Relaxed structures: P42/mnm MgH2(100) on Fm-3m MgO(100)

4 cells of MgH2(100) on 6 of MgO(100), with [001] along [011]; the film is strained by −0.7% and −1.0% in the plane and +0.9% along its normal. The learned potential PET-MAD placed the film on the substrate, for up to three pairs of terminations. DFT then relaxed up to 6 Å on each side of the interface, with the rest of the substrate held and the rest of the film rigid, and the same atoms of each slab alone.

The interface (72 H, 90 Mg and 54 O atoms), relaxed in r2SCAN+rVV10:
216
Lattice="5.9181 0 0 0 8.8772 0 0 0 51.84" pbc="T T F"
Mg 2.956 0 6.777
Mg 5.915 0 6.777
O 1.477 1.479 6.761
O 4.436 1.479 6.761
Mg 2.956 2.959 6.777
Mg 5.915 2.959 6.777
O 1.477 4.438 6.761
O 4.436 4.438 6.761
Mg 2.956 5.918 6.777
Mg 5.915 5.918 6.777
O 1.477 7.397 6.761
O 4.436 7.397 6.761
O 2.956 -0.001 8.883
O 5.915 -0.001 8.883
Mg 1.477 1.479 8.865
Mg 4.436 1.479 8.865
O 2.956 2.958 8.883
O 5.915 2.958 8.883
Mg 1.477 4.439 8.865
Mg 4.436 4.439 8.865
O 2.956 5.918 8.883
O 5.915 5.918 8.883
Mg 1.477 7.397 8.865
Mg 4.436 7.397 8.865
Mg 2.957 0 10.959
Mg 5.916 0 10.959
O 1.478 1.479 10.977
O 4.437 1.479 10.977
Mg 2.957 2.959 10.959
Mg 5.916 2.959 10.959
O 1.478 4.438 10.977
O 4.437 4.438 10.977
Mg 2.957 5.918 10.959
Mg 5.916 5.918 10.959
O 1.478 7.397 10.977
O 4.437 7.397 10.977
O 0 0 13.059
O 2.959 0 13.059
Mg 1.48 1.48 13.059
Mg 4.439 1.48 13.059
O 0 2.959 13.059
O 2.959 2.959 13.059
Mg 1.48 4.439 13.059
Mg 4.439 4.439 13.059
O 0 5.918 13.059
O 2.959 5.918 13.059
Mg 1.48 7.398 13.059
Mg 4.439 7.398 13.059
Mg 0 0 15.152
Mg 2.959 0 15.152
O 1.48 1.48 15.152
O 4.439 1.48 15.152
Mg 0 2.959 15.152
Mg 2.959 2.959 15.152
O 1.48 4.439 15.152
O 4.439 4.439 15.152
Mg 0 5.918 15.152
Mg 2.959 5.918 15.152
O 1.48 7.398 15.152
O 4.439 7.398 15.152
O 0 0 17.244
O 2.959 0 17.244
Mg 1.48 1.48 17.244
Mg 4.439 1.48 17.244
O 0 2.959 17.244
O 2.959 2.959 17.244
Mg 1.48 4.439 17.244
Mg 4.439 4.439 17.244
O 0 5.918 17.244
O 2.959 5.918 17.244
Mg 1.48 7.398 17.244
Mg 4.439 7.398 17.244
Mg 0 0.003 19.343
Mg 2.959 0.003 19.343
O 1.48 1.485 19.347
O 4.439 1.485 19.347
Mg 0 2.956 19.347
Mg 2.959 2.956 19.347
O 1.48 4.429 19.348
O 4.439 4.429 19.348
Mg 0 5.912 19.341
Mg 2.959 5.912 19.341
O 1.48 7.396 19.338
O 4.439 7.395 19.338
O 0 0.014 21.43
O 2.959 0.014 21.43
O 0 5.896 21.429
O 2.959 5.896 21.429
Mg 1.48 7.393 21.427
Mg 4.439 7.393 21.427
Mg 1.48 1.467 21.459
Mg 4.439 1.467 21.459
O 0 2.955 21.479
O 2.959 2.955 21.479
Mg 1.48 4.444 21.453
Mg 4.439 4.444 21.453
Mg 0 5.97 23.545
Mg 2.959 5.97 23.545
O 1.48 7.4 23.458
O 4.439 7.4 23.458
Mg 0 8.787 23.544
Mg 2.959 8.787 23.544
O 1.48 1.447 23.617
O 4.439 1.447 23.617
Mg 0 2.993 23.556
Mg 2.96 2.993 23.556
O 1.48 4.44 23.641
O 4.439 4.44 23.64
H 0.001 5.894 25.435
H 2.96 5.894 25.435
H 0.001 2.775 25.508
H 2.96 2.775 25.508
Mg 1.48 1.436 25.664
Mg 4.44 1.436 25.664
H 0.001 0.2 25.753
H 2.96 0.2 25.753
Mg 1.48 4.931 25.986
Mg 4.439 4.933 25.988
H 0.001 4.371 27.21
H 2.959 4.372 27.211
H 1.481 6.507 27.346
H 4.44 6.507 27.346
H 1.481 2.011 27.505
H 4.44 2.011 27.505
Mg 0.001 7.179 28.28
Mg 2.96 7.179 28.28
Mg 0.001 2.906 28.398
Mg 2.96 2.906 28.398
H 1.481 8.23 29.073
H 4.44 8.23 29.073
H 1.481 3.689 29.338
H 4.44 3.689 29.338
H 0.001 1.512 29.732
H 2.96 1.512 29.732
H 0.001 5.965 29.74
H 2.96 5.965 29.74
Mg 1.481 0.628 30.572
Mg 4.44 0.628 30.572
Mg 1.481 5.055 30.63
Mg 4.44 5.055 30.63
H 0.002 4.172 31.465
H 2.961 4.172 31.465
H 0.002 8.611 31.465
H 2.961 8.611 31.465
H 1.48 1.959 31.995
H 4.439 1.959 31.995
H 1.48 6.398 31.995
H 4.439 6.398 31.995
Mg 0.001 2.848 32.86
Mg 2.96 2.848 32.86
Mg 0.001 7.287 32.86
Mg 2.96 7.287 32.86
H 1.482 3.744 33.714
H 4.441 3.744 33.714
H 1.482 8.182 33.714
H 4.441 8.182 33.714
H 0.003 1.516 34.248
H 2.962 1.516 34.248
H 0.003 5.955 34.248
H 2.962 5.955 34.248
Mg 1.483 0.626 35.11
Mg 4.442 0.626 35.11
Mg 1.483 5.065 35.11
Mg 4.442 5.065 35.11
H 0.002 4.172 35.972
H 2.961 4.172 35.972
H 0.002 8.611 35.972
H 2.961 8.611 35.972
H 1.48 1.959 36.502
H 4.439 1.959 36.502
H 1.48 6.398 36.502
H 4.439 6.398 36.502
Mg 0.001 2.848 37.367
Mg 2.96 2.848 37.367
Mg 0.001 7.287 37.367
Mg 2.96 7.287 37.367
H 1.482 3.744 38.221
H 4.441 3.744 38.221
H 1.482 8.182 38.221
H 4.441 8.182 38.221
H 0.003 1.516 38.755
H 2.962 1.516 38.755
H 0.003 5.955 38.755
H 2.962 5.955 38.755
Mg 1.483 0.626 39.617
Mg 4.442 0.626 39.617
Mg 1.483 5.065 39.617
Mg 4.442 5.065 39.617
H 0.002 4.172 40.46
H 2.962 4.172 40.46
H 0.002 8.611 40.46
H 2.962 8.611 40.46
H 1.481 1.955 41
H 4.44 1.955 41
H 1.481 6.394 41
H 4.44 6.394 41
Mg 0.002 2.844 41.859
Mg 2.961 2.844 41.859
Mg 0.002 7.283 41.859
Mg 2.961 7.283 41.859
H 1.483 3.8 42.656
H 4.442 3.8 42.656
H 1.483 8.239 42.656
H 4.442 8.239 42.656
H 0.004 1.617 43.322
H 2.963 1.617 43.322
H 0.004 6.055 43.322
H 2.963 6.055 43.322
Mg 1.487 0.522 44.136
Mg 4.446 0.522 44.136
Mg 1.487 4.96 44.136
Mg 4.446 4.96 44.136
H 0.007 4.388 45.103
H 2.966 4.388 45.103
H 0.007 8.827 45.103
H 2.966 8.827 45.103

The strained slab of P42/mnm MgH2(100) alone (72 H and 36 Mg atoms), relaxed in r2SCAN+rVV10:
108
Lattice="5.9181 0 0 0 8.8772 0 0 0 33.6" pbc="T T F"
H 0.002 1.271 6.801
H 2.962 1.271 6.801
H 0.002 5.709 6.801
H 2.962 5.709 6.801
Mg 1.482 0.68 7.769
Mg 4.441 0.68 7.769
Mg 1.482 5.119 7.769
Mg 4.441 5.119 7.769
H 0.002 4.034 8.585
H 2.961 4.034 8.585
H 0.002 8.472 8.585
H 2.961 8.472 8.585
H 1.482 1.865 9.23
H 4.441 1.865 9.23
H 1.482 6.303 9.23
H 4.441 6.303 9.23
Mg 0.003 2.81 10.049
Mg 2.962 2.81 10.049
Mg 0.003 7.249 10.049
Mg 2.962 7.249 10.049
H 1.482 3.697 10.902
H 4.441 3.697 10.902
H 1.482 8.136 10.902
H 4.441 8.136 10.902
H 0.003 1.476 11.441
H 2.962 1.476 11.441
H 0.003 5.915 11.441
H 2.962 5.915 11.441
Mg 1.482 0.588 12.297
Mg 4.441 0.588 12.297
Mg 1.482 5.027 12.297
Mg 4.441 5.027 12.297
H 0.003 4.131 13.153
H 2.962 4.131 13.153
H 0.003 8.57 13.153
H 2.962 8.57 13.153
H 1.481 1.918 13.683
H 4.44 1.918 13.683
H 1.481 6.357 13.683
H 4.44 6.357 13.683
Mg 0.001 2.807 14.548
Mg 2.96 2.807 14.548
Mg 0.001 7.246 14.548
Mg 2.96 7.246 14.548
H 1.482 3.703 15.402
H 4.441 3.703 15.402
H 1.482 8.141 15.402
H 4.441 8.141 15.402
H 0.004 1.475 15.936
H 2.963 1.475 15.936
H 0.004 5.914 15.936
H 2.963 5.914 15.936
Mg 1.484 0.585 16.798
Mg 4.443 0.585 16.798
Mg 1.484 5.024 16.798
Mg 4.443 5.024 16.798
H 0.003 4.131 17.66
H 2.962 4.131 17.66
H 0.003 8.57 17.66
H 2.962 8.57 17.66
H 1.481 1.918 18.19
H 4.44 1.918 18.19
H 1.481 6.357 18.19
H 4.44 6.357 18.19
Mg 0.001 2.807 19.055
Mg 2.96 2.807 19.055
Mg 0.001 7.246 19.055
Mg 2.96 7.246 19.055
H 1.482 3.703 19.909
H 4.441 3.703 19.909
H 1.482 8.141 19.909
H 4.441 8.141 19.909
H 0.004 1.475 20.443
H 2.963 1.475 20.443
H 0.004 5.914 20.443
H 2.963 5.914 20.443
Mg 1.484 0.585 21.305
Mg 4.443 0.585 21.305
Mg 1.484 5.024 21.305
Mg 4.443 5.024 21.305
H 0.003 4.131 22.148
H 2.962 4.131 22.148
H 0.003 8.57 22.148
H 2.962 8.57 22.148
H 1.482 1.914 22.688
H 4.441 1.914 22.688
H 1.482 6.353 22.688
H 4.441 6.353 22.688
Mg 0.003 2.803 23.547
Mg 2.962 2.803 23.547
Mg 0.003 7.242 23.547
Mg 2.962 7.242 23.547
H 1.483 3.759 24.344
H 4.442 3.759 24.344
H 1.483 8.198 24.344
H 4.442 8.198 24.344
H 0.005 1.576 25.011
H 2.964 1.576 25.011
H 0.005 6.014 25.011
H 2.964 6.014 25.011
Mg 1.488 0.481 25.825
Mg 4.447 0.481 25.825
Mg 1.488 4.92 25.825
Mg 4.447 4.92 25.825
H 0.008 4.347 26.792
H 2.967 4.347 26.792
H 0.008 8.786 26.792
H 2.967 8.786 26.792
